Relaxed crystal structures

ScGa2 (P6/mmm), relaxed in r2SCAN:
{"group": "P6/mmm", "cell": {"a": 4.267, "c": 3.327}, "sites": [["Sc", "1a", 0, 0, 0], ["Ga", "2d", "1/3", "2/3", 0.5]]}
